Relaxed structures from a DFT study of the reaction O-H* + Hf(NMe2)4 → O-Hf(NMe2)3* + HNMe2 (first ligand exchange) on hydroxylated wurtzite ZnO(0001), with 5.6 bridging OH per nm²

They can include metastable forms and reference structures, such as a clean host or a free molecule. Learned potentials proposed many of the starting structures, and made any amorphous part.

A slab (C6H29HfN3O54Zn48), relaxed in r2SCAN+rVV10 with the first 54 atoms held:
141
Lattice="11.174 0 0 -5.587 9.677 0 0 0 30" pbc="T T F"
H 0.863 1.576 6
H 6.45 1.576 6
H 0.863 4.802 6
H 6.45 4.801 6
H 0.863 8.027 6
H 6.45 8.027 6
O 0.86 1.577 6.964
O 6.447 1.577 6.964
O 3.672 3.197 6.997
O 9.259 3.197 6.997
O 0.86 4.803 6.964
O 6.447 4.803 6.964
O -1.915 6.423 6.997
O 3.672 6.423 6.997
O 0.86 8.028 6.964
O 6.447 8.029 6.964
O -1.915 9.648 6.997
O 3.672 9.649 6.997
Zn 4.475 1.585 7.592
Zn 10.062 1.585 7.592
Zn 1.898 3.19 7.625
Zn 7.486 3.19 7.625
Zn -1.112 4.81 7.592
Zn 4.475 4.81 7.592
Zn -3.689 6.416 7.625
Zn 1.899 6.416 7.625
Zn -1.112 8.036 7.592
Zn 4.475 8.036 7.592
Zn -3.689 9.642 7.625
Zn 1.898 9.642 7.625
O 4.606 1.587 9.586
O 10.193 1.587 9.586
O 1.751 3.179 9.559
O 7.339 3.179 9.559
O -0.981 4.812 9.586
O 4.606 4.812 9.586
O 1.752 6.405 9.559
O 7.339 6.405 9.559
O -0.981 8.038 9.586
O 4.606 8.038 9.586
O -3.836 9.63 9.559
O 1.751 9.63 9.559
Zn 3.638 3.2 10.166
Zn 9.225 3.2 10.166
Zn -1.949 6.425 10.166
Zn 3.638 6.425 10.166
Zn -1.949 9.651 10.166
Zn 3.638 9.651 10.166
Zn 0.864 1.565 10.272
Zn 6.451 1.565 10.272
Zn 0.864 4.791 10.272
Zn 6.451 4.79 10.272
Zn 0.864 8.016 10.272
Zn 6.451 8.016 10.272
O 3.591 3.167 12.12
O 9.177 3.217 12.112
O -1.996 6.466 12.122
O -1.995 9.598 12.137
O 0.868 1.558 12.222
O 6.496 1.601 12.233
O 0.91 4.776 12.224
O 6.459 4.825 12.231
O 3.597 6.43 12.155
O 6.419 8.026 12.2
O 3.603 9.628 12.151
O 0.887 8.021 12.251
Zn 4.562 1.547 12.637
Zn -1.025 4.84 12.629
Zn 10.126 1.596 12.682
Zn 4.539 4.792 12.679
Zn -1.01 8.021 12.808
Zn 4.564 8.028 12.834
Zn 1.791 3.147 12.926
Zn 7.392 3.236 12.923
Zn 1.785 6.394 12.947
Zn 7.365 6.468 12.921
Zn -3.831 9.597 12.915
Zn 1.792 9.646 12.929
O -1.016 4.913 14.528
O 4.582 1.479 14.558
O 10.066 1.694 14.605
O 4.494 4.69 14.614
O -0.95 8.022 14.771
O 4.556 8.025 14.777
O 1.808 3.052 14.945
O 7.351 6.513 14.881
O -3.854 9.574 14.878
O 7.375 0.051 14.953
O 7.402 3.332 14.96
O 1.781 6.312 14.972
Zn 9.314 0.019 15.331
Zn 3.733 3.062 15.336
Zn 3.718 6.365 15.341
Zn -1.972 9.622 15.258
Zn 0.677 1.468 15.423
Zn 6.352 1.707 15.359
Zn -1.823 3.331 15.374
Zn 0.72 4.665 15.428
Zn 6.296 4.952 15.363
Zn -1.944 6.391 15.369
Zn 0.861 8.023 15.559
Zn 6.415 8.04 16.006
O 10.79 0.211 16.697
O 5.215 6.152 16.691
O 5.097 2.558 16.827
O -0.414 3.651 16.8
O 4.095 0.113 17.191
O -1.454 6.248 17.236
H 4.483 1.014 17.286
H -0.781 4.396 17.311
H 5.384 3.175 17.507
H 10.654 0.55 17.585
H 5.116 6.015 17.635
N 0.853 8.068 17.578
H 6.61 0.493 17.752
H 1.068 5.976 17.784
H 2.609 6.87 17.794
H 2.576 9.312 17.796
N -3.682 8.065 17.921
H 1.787 0.491 18.146
C 1.553 6.897 18.114
Hf -1.381 7.935 18.069
C 1.517 9.261 18.102
H 7.298 5.979 18.225
C 7.093 6.914 18.747
C -4.004 9.261 18.713
H 6.025 6.964 19.015
H -5.056 9.264 19.03
H 1.547 6.904 19.214
H 1.504 9.271 19.202
H -3.412 9.302 19.644
H -3.537 6.893 19.703
N -1.097 7.744 20.075
H -1.138 5.653 20.183
H 4.623 0.155 20.306
C -1.03 6.519 20.84
C -0.929 8.916 20.907
H -0.071 6.424 21.371
H 0.035 8.909 21.438
H -1.825 6.468 21.6
H -1.72 8.997 21.67

A slab (C6H29HfN3O54Zn48), relaxed in r2SCAN+rVV10 with the first 54 atoms held:
141
Lattice="11.174 0 0 -5.587 9.677 0 0 0 30" pbc="T T F"
H 0.863 1.576 6
H 6.45 1.576 6
H 0.863 4.802 6
H 6.45 4.802 6
H 0.863 8.027 6
H 6.45 8.027 6
O 0.86 1.577 6.964
O 6.447 1.577 6.964
O 3.672 3.197 6.997
O 9.259 3.197 6.997
O 0.86 4.803 6.964
O 6.447 4.803 6.964
O -1.915 6.423 6.997
O 3.672 6.423 6.997
O 0.86 8.028 6.964
O 6.447 8.029 6.964
O -1.915 9.648 6.997
O 3.672 9.648 6.997
Zn 4.475 1.585 7.592
Zn 10.062 1.585 7.592
Zn 1.898 3.19 7.626
Zn 7.486 3.19 7.626
Zn -1.112 4.81 7.592
Zn 4.475 4.81 7.592
Zn -3.688 6.416 7.626
Zn 1.898 6.416 7.626
Zn -1.112 8.036 7.592
Zn 4.475 8.036 7.592
Zn -3.688 9.642 7.626
Zn 1.898 9.642 7.626
O 4.606 1.587 9.586
O 10.193 1.587 9.586
O 1.752 3.179 9.559
O 7.339 3.179 9.559
O -0.981 4.812 9.586
O 4.606 4.812 9.586
O 1.752 6.405 9.559
O 7.339 6.405 9.559
O -0.981 8.038 9.586
O 4.606 8.038 9.586
O -3.836 9.63 9.559
O 1.752 9.63 9.559
Zn 3.638 3.2 10.166
Zn 9.225 3.2 10.166
Zn -1.949 6.425 10.166
Zn 3.638 6.425 10.166
Zn -1.949 9.651 10.166
Zn 3.638 9.651 10.166
Zn 0.864 1.565 10.272
Zn 6.451 1.565 10.272
Zn 0.864 4.791 10.272
Zn 6.451 4.79 10.272
Zn 0.864 8.016 10.272
Zn 6.451 8.016 10.272
O 3.626 3.236 12.131
O -1.938 6.434 12.118
O 3.61 6.452 12.126
O -1.987 9.616 12.134
O 0.89 1.526 12.219
O 6.466 1.565 12.205
O 9.173 3.223 12.161
O 0.892 4.76 12.226
O 6.411 4.812 12.209
O 6.421 8.003 12.233
O 0.884 8.058 12.243
O 3.625 9.624 12.157
Zn 4.547 1.58 12.654
Zn 10.153 1.579 12.665
Zn -1.004 4.846 12.736
Zn 4.531 4.867 12.813
Zn -1.019 8.031 12.796
Zn 1.816 3.131 12.879
Zn 7.294 3.207 12.87
Zn 1.804 6.408 12.867
Zn 7.405 6.396 12.858
Zn 4.542 8.008 12.872
Zn -3.794 9.576 12.918
Zn 1.816 9.675 12.936
O 4.516 1.604 14.561
O 10.152 1.68 14.616
O -0.965 4.817 14.706
O 4.455 4.952 14.755
O 7.515 6.327 14.769
O 1.748 6.377 14.819
O -0.982 8.031 14.75
O 4.499 8.008 14.842
O 1.844 2.989 14.87
O 7.284 3.221 14.864
O -3.777 9.497 14.917
O 7.437 0.105 14.951
Zn 9.162 3.263 14.962
Zn 3.753 3.228 15.316
Zn 0.907 8.074 15.307
Zn 9.363 0.052 15.427
Zn 0.888 4.655 15.355
Zn -1.872 9.671 15.357
Zn 0.773 1.441 15.453
Zn -1.85 6.421 15.534
Zn 6.399 7.862 15.497
Zn 6.217 1.623 15.571
Zn 6.294 4.874 15.589
Zn 3.557 6.443 15.716
O 5.322 3.235 16.687
O 10.879 0.356 16.78
O 4.911 0.405 16.923
O 6.134 6.459 16.873
O 0.853 4.466 17.247
O 0.764 8.041 17.276
H -1.628 4.098 17.41
H 0.158 8.831 17.372
H 4.585 1.075 17.53
N -1.51 6.204 17.524
H 5.228 3.348 17.636
H 5.498 6.553 17.583
H 10.734 0.668 17.677
H 7.978 4.914 17.748
N 3.022 6.42 17.719
C -2.113 4.926 17.937
H 3.005 8.52 17.913
H 3.2 4.344 18.027
H -1.778 8.252 17.995
Hf 0.716 6.156 18.057
H -3.258 7.273 18.108
C -2.176 7.279 18.286
C 3.431 7.65 18.414
C 3.552 5.274 18.476
H 4.651 5.251 18.521
H 4.521 7.789 18.46
H -1.968 4.747 19.014
H -2.016 7.15 19.367
H 3.199 5.3 19.517
H 3.069 7.652 19.455
N 0.599 5.965 20.079
H 0.721 3.877 20.159
H 0.448 8.046 20.345
C 0.634 4.731 20.834
C 0.479 7.125 20.937
H -0.277 4.598 21.436
H 1.486 4.703 21.531
H -0.438 7.093 21.545
H 1.328 7.209 21.633

A slab (C6H29HfN3O54Zn48), relaxed in r2SCAN+rVV10 with the first 54 atoms held:
141
Lattice="11.174 0 0 -5.587 9.677 0 0 0 30" pbc="T T F"
H 0.863 1.576 6
H 6.45 1.576 6
H 0.863 4.802 6
H 6.45 4.801 6
H 0.863 8.027 6
H 6.45 8.027 6
O 0.86 1.577 6.964
O 6.447 1.577 6.964
O 3.672 3.197 6.997
O 9.259 3.197 6.997
O 0.86 4.803 6.964
O 6.447 4.803 6.964
O -1.915 6.423 6.997
O 3.672 6.423 6.997
O 0.86 8.028 6.964
O 6.447 8.029 6.964
O -1.915 9.648 6.997
O 3.672 9.649 6.997
Zn 4.475 1.585 7.592
Zn 10.062 1.585 7.592
Zn 1.898 3.19 7.625
Zn 7.486 3.19 7.625
Zn -1.112 4.81 7.592
Zn 4.475 4.81 7.592
Zn -3.689 6.416 7.625
Zn 1.899 6.416 7.625
Zn -1.112 8.036 7.592
Zn 4.475 8.036 7.592
Zn -3.689 9.642 7.625
Zn 1.898 9.642 7.625
O 4.606 1.587 9.586
O 10.193 1.587 9.586
O 1.751 3.179 9.559
O 7.339 3.179 9.559
O -0.981 4.812 9.586
O 4.606 4.812 9.586
O 1.752 6.405 9.559
O 7.339 6.405 9.559
O -0.981 8.038 9.586
O 4.606 8.038 9.586
O -3.836 9.63 9.559
O 1.751 9.63 9.559
Zn 3.638 3.2 10.166
Zn 9.225 3.2 10.166
Zn -1.949 6.425 10.166
Zn 3.638 6.425 10.166
Zn -1.949 9.651 10.166
Zn 3.638 9.651 10.166
Zn 0.864 1.565 10.272
Zn 6.451 1.565 10.272
Zn 0.864 4.791 10.272
Zn 6.451 4.79 10.272
Zn 0.864 8.016 10.272
Zn 6.451 8.016 10.272
O 9.179 0.014 12.138
O 9.178 3.145 12.122
O -1.997 6.395 12.112
O 3.591 6.445 12.12
O 6.419 1.575 12.2
O 3.598 3.181 12.155
O 0.91 4.826 12.224
O 6.46 4.777 12.231
O 0.868 8.044 12.222
O 6.496 8.001 12.233
O -1.984 9.66 12.151
O 0.888 1.58 12.251
Zn -1.025 4.772 12.629
Zn 4.562 8.066 12.638
Zn 4.54 4.82 12.679
Zn -1.048 8.016 12.682
Zn 4.564 1.583 12.835
Zn 10.164 1.591 12.808
Zn 7.343 0.005 12.915
Zn 7.365 3.133 12.92
Zn 1.786 3.208 12.947
Zn 7.393 6.366 12.923
Zn 1.791 6.455 12.927
Zn -3.795 9.633 12.929
O -1.016 4.695 14.528
O 4.496 4.92 14.614
O -1.108 7.914 14.605
O 4.582 8.131 14.559
O 4.555 1.584 14.777
O 10.224 1.588 14.771
O 7.32 0.032 14.878
O 7.35 3.092 14.879
O 1.808 6.555 14.946
O 1.782 3.295 14.971
O 7.403 6.275 14.96
O -3.799 9.555 14.954
Zn 3.718 3.245 15.341
Zn 3.733 6.548 15.336
Zn -1.86 9.59 15.331
Zn 3.615 9.665 15.259
Zn 9.227 3.218 15.368
Zn 6.298 4.656 15.363
Zn 0.721 4.941 15.429
Zn -1.823 6.276 15.374
Zn 6.353 7.899 15.36
Zn 0.677 8.138 15.424
Zn 0.861 1.584 15.559
Zn 6.414 1.566 16.005
O 5.217 3.457 16.689
O -0.384 9.397 16.697
O -0.413 5.955 16.801
O 5.096 7.051 16.827
O -1.465 3.363 17.236
O 4.094 9.498 17.193
H -0.782 5.209 17.31
H 4.483 8.597 17.288
H 5.384 6.433 17.506
N 0.85 1.548 17.578
H 5.121 3.589 17.634
H -0.52 9.061 17.586
H 2.576 0.31 17.8
H 2.602 2.753 17.792
H 1.057 3.642 17.778
H -4.562 9.124 17.758
N 7.489 1.543 17.923
C 1.517 0.359 18.106
Hf 9.79 1.676 18.07
C 1.546 2.723 18.111
H 1.787 9.116 18.149
H 7.292 3.628 18.229
C 7.169 0.346 18.715
C 7.09 2.692 18.75
H 6.116 0.342 19.032
H 6.022 2.64 19.022
H 1.504 0.353 19.206
H 1.538 2.72 19.211
H 7.759 0.307 19.646
H 7.636 2.713 19.706
N 10.075 1.866 20.076
H -1.145 3.957 20.185
H 4.625 9.456 20.305
C -1.033 3.091 20.841
C 10.247 0.694 20.907
H 0.039 0.703 21.435
H -0.072 3.189 21.369
H 9.349 3.139 21.605
H 9.459 0.612 21.672
